Relaxed structures: I4/mmm In(101) on P63/mmc NiAs(10-10)

13 cells of In(101) on 7 of NiAs(10-10), with [15-1] along [2-423]; the film is strained by +1.5% and +0.0% in the plane and −1.1% along its normal. The learned potential PET-MAD placed the film on the substrate, for up to three pairs of terminations. DFT then relaxed up to 6 Å on each side of the interface, with the rest of the substrate held and the rest of the film rigid, and the same atoms of each slab alone.

The interface (As56In65Ni56), relaxed in r2SCAN+rVV10:
177
Lattice="-7.1869 4.9992 0 -10.7804 -9.9983 0 0 0 38.4" pbc="T T F"
As -10.781 -8.752 7.215
As -14.374 -3.753 7.215
As -10.781 -3.753 7.215
As -7.187 -3.753 7.215
As -10.781 1.246 7.215
As -7.187 1.246 7.215
As -3.594 1.246 7.215
Ni -12.576 -7.542 8.268
Ni -8.983 -7.542 8.268
Ni -16.173 -4.963 8.27
Ni -12.58 -4.963 8.27
Ni -8.986 -4.963 8.27
Ni -5.393 -4.963 8.27
Ni -12.576 -2.542 8.268
Ni -8.983 -2.542 8.268
Ni -5.389 -2.542 8.268
Ni -8.986 0.036 8.27
Ni -5.393 0.036 8.27
Ni -1.8 0.036 8.27
Ni -8.983 2.457 8.268
Ni -5.389 2.457 8.268
As -14.376 -6.251 9.065
As -10.782 -6.251 9.065
As -7.189 -6.251 9.065
As -10.782 -1.252 9.065
As -7.189 -1.252 9.065
As -3.595 -1.252 9.065
As -7.189 3.747 9.065
As -16.171 -3.75 10.259
As -12.577 -3.75 10.259
As -8.983 -3.75 10.259
As -5.39 -3.75 10.259
As -8.983 1.249 10.259
As -5.39 1.249 10.259
As -1.797 1.25 10.259
Ni -14.373 -7.492 11.226
Ni -10.779 -7.492 11.226
Ni -14.375 -5.006 11.226
Ni -10.781 -5.006 11.226
Ni -7.188 -5.006 11.226
Ni -14.373 -2.493 11.226
Ni -10.779 -2.493 11.226
Ni -7.186 -2.493 11.226
Ni -3.592 -2.493 11.226
Ni -10.781 -0.007 11.226
Ni -7.188 -0.007 11.226
Ni -3.595 -0.007 11.226
Ni -7.186 2.506 11.226
Ni -7.188 4.992 11.226
As -12.577 -6.249 12.253
As -8.984 -6.249 12.253
As -12.577 -1.25 12.253
As -8.984 -1.25 12.253
As -5.39 -1.25 12.253
As -1.797 -1.25 12.253
As -5.39 3.749 12.253
As -10.78 -8.748 13.291
As -14.374 -3.749 13.291
As -10.78 -3.749 13.291
As -7.187 -3.749 13.291
As -10.78 1.25 13.291
As -7.187 1.25 13.291
As -3.594 1.25 13.291
Ni -12.582 -7.499 14.305
Ni -8.977 -7.502 14.295
Ni -16.179 -5.003 14.32
Ni -12.576 -5.001 14.324
Ni -8.991 -5 14.312
Ni -5.388 -4.997 14.309
Ni -12.579 -2.502 14.309
Ni -8.971 -2.5 14.309
Ni -5.388 -2.496 14.316
Ni -8.983 0.005 14.313
Ni -5.384 0.002 14.304
Ni -1.797 -0.002 14.316
Ni -8.987 2.502 14.323
Ni -5.39 2.498 14.319
As -10.778 -6.254 15.322
As -14.377 -6.238 15.327
As -7.188 -6.228 15.305
As -10.779 -1.264 15.303
As -7.181 -1.249 15.319
As -3.598 -1.245 15.34
As -7.191 3.732 15.331
As -16.176 -3.767 16.407
As -12.57 -3.767 16.42
As -8.968 -3.75 16.41
As -5.39 -3.733 16.409
As -1.805 1.235 16.401
As -8.986 1.262 16.425
As -5.389 1.263 16.413
Ni -10.806 -7.496 17.339
Ni -14.418 -2.49 17.284
Ni -10.793 -2.491 17.334
Ni -10.764 -0.012 17.304
Ni -7.156 -0.007 17.335
Ni -14.392 -7.483 17.354
Ni -14.351 -5.008 17.387
Ni -10.741 -5.019 17.363
Ni -7.151 -5.024 17.359
Ni -7.189 -2.479 17.366
Ni -3.606 -2.482 17.382
Ni -3.589 -0.013 17.389
Ni -7.231 2.511 17.394
Ni -7.157 4.976 17.357
As -12.578 -6.284 18.395
As -8.992 -6.278 18.435
As -12.569 -1.281 18.409
As -8.983 -1.221 18.355
As -5.395 3.709 18.432
As -5.394 -1.227 18.491
As -1.798 -1.187 18.459
In -10.876 -8.701 19.694
In -7.274 -3.771 19.73
In -14.236 -3.532 19.701
In -11.139 1.152 19.702
In -6.947 1.162 19.72
In -3.419 1.275 19.74
In -10.466 -3.698 19.765
In -12.447 -5.58 21.063
In -16.027 -5.514 21.131
In -9.12 -1.127 21.133
In -9.041 2.802 21.083
In -8.453 -6.238 21.291
In -12.332 -1.332 21.297
In -5.738 -1.698 21.374
In -5.161 1.362 22.188
In -12.093 -8.73 22.451
In -6.755 -4.111 23.078
In -10.854 0.932 23.165
In -3.403 -0.813 23.315
In -9.6 -3.059 23.446
In -7.099 3.38 23.41
In -14.117 -6.468 23.523
In -10.629 -6.034 23.463
In -15.953 -3.575 23.497
In -12.801 -3.364 23.483
In -7.742 0.061 23.53
In -10.58 -7.905 26.044
In -15.832 -5.598 26.044
In -12.515 -5.213 26.044
In -9.198 -4.829 26.044
In -5.881 -4.444 26.044
In -14.45 -2.522 26.044
In -11.132 -2.137 26.044
In -7.816 -1.752 26.044
In -4.498 -1.368 26.044
In -1.181 -0.983 26.044
In -9.75 0.939 26.044
In -6.433 1.324 26.044
In -3.116 1.708 26.044
In -12.35 -7.159 28.64
In -9.033 -6.774 28.64
In -17.602 -4.852 28.64
In -14.285 -4.467 28.64
In -10.968 -4.083 28.64
In -7.651 -3.698 28.64
In -4.334 -3.313 28.64
In -12.903 -1.391 28.64
In -9.586 -1.006 28.64
In -6.269 -0.622 28.64
In -2.952 -0.237 28.64
In -8.204 2.07 28.64
In -4.887 2.455 28.64
In -14.123 -6.398 31.328
In -10.806 -6.014 31.328
In -7.489 -5.629 31.328
In -16.058 -3.706 31.328
In -12.741 -3.322 31.328
In -9.424 -2.937 31.328
In -6.107 -2.553 31.328
In -2.79 -2.168 31.328
In -11.359 -0.245 31.328
In -8.042 0.139 31.328
In -4.725 0.524 31.328
In -1.408 0.908 31.328
In -6.66 3.216 31.328

The strained slab of I4/mmm In(101) alone (In65), relaxed in r2SCAN+rVV10:
65
Lattice="-7.1869 4.9992 0 -10.7804 -9.9983 0 0 0 24" pbc="T T F"
In -12.328 -7.165 6.747
In -9.01 -6.784 6.749
In -17.584 -4.858 6.749
In -14.263 -4.477 6.749
In -10.945 -4.091 6.749
In -7.631 -3.704 6.749
In -4.319 -3.317 6.747
In -6.254 -0.622 6.746
In -2.936 -0.238 6.748
In -8.191 2.068 6.749
In -4.871 2.451 6.745
In -12.882 -1.4 6.751
In -9.568 -1.012 6.75
In -12.033 -9.001 9.401
In -13.967 -6.312 9.401
In -10.65 -5.927 9.401
In -7.334 -5.539 9.402
In -15.902 -3.619 9.402
In -12.585 -3.234 9.403
In -9.27 -2.848 9.402
In -5.954 -2.46 9.4
In -2.638 -2.076 9.402
In -11.206 -0.153 9.402
In -7.889 0.23 9.402
In -4.572 0.614 9.4
In -6.506 3.304 9.402
In -10.552 -7.829 11.996
In -15.804 -5.521 11.996
In -12.487 -5.137 11.996
In -9.17 -4.752 11.996
In -5.853 -4.368 11.996
In -14.422 -2.445 11.996
In -11.105 -2.06 11.996
In -7.788 -1.676 11.996
In -4.471 -1.291 11.996
In -1.154 -0.907 11.996
In -9.723 1.016 11.996
In -6.406 1.401 11.996
In -3.089 1.785 11.996
In -12.323 -7.082 14.592
In -9.006 -6.698 14.592
In -17.575 -4.775 14.592
In -14.258 -4.391 14.592
In -10.941 -4.006 14.592
In -7.624 -3.621 14.592
In -4.307 -3.237 14.592
In -12.876 -1.314 14.592
In -9.559 -0.93 14.592
In -6.242 -0.545 14.592
In -2.925 -0.161 14.592
In -8.177 2.147 14.592
In -4.86 2.531 14.592
In -12.161 -9.013 17.28
In -14.096 -6.322 17.28
In -10.779 -5.937 17.28
In -7.462 -5.552 17.28
In -16.031 -3.63 17.28
In -12.714 -3.245 17.28
In -9.397 -2.861 17.28
In -6.08 -2.476 17.28
In -2.763 -2.091 17.28
In -11.332 -0.169 17.28
In -8.015 0.216 17.28
In -4.698 0.6 17.28
In -6.633 3.292 17.28
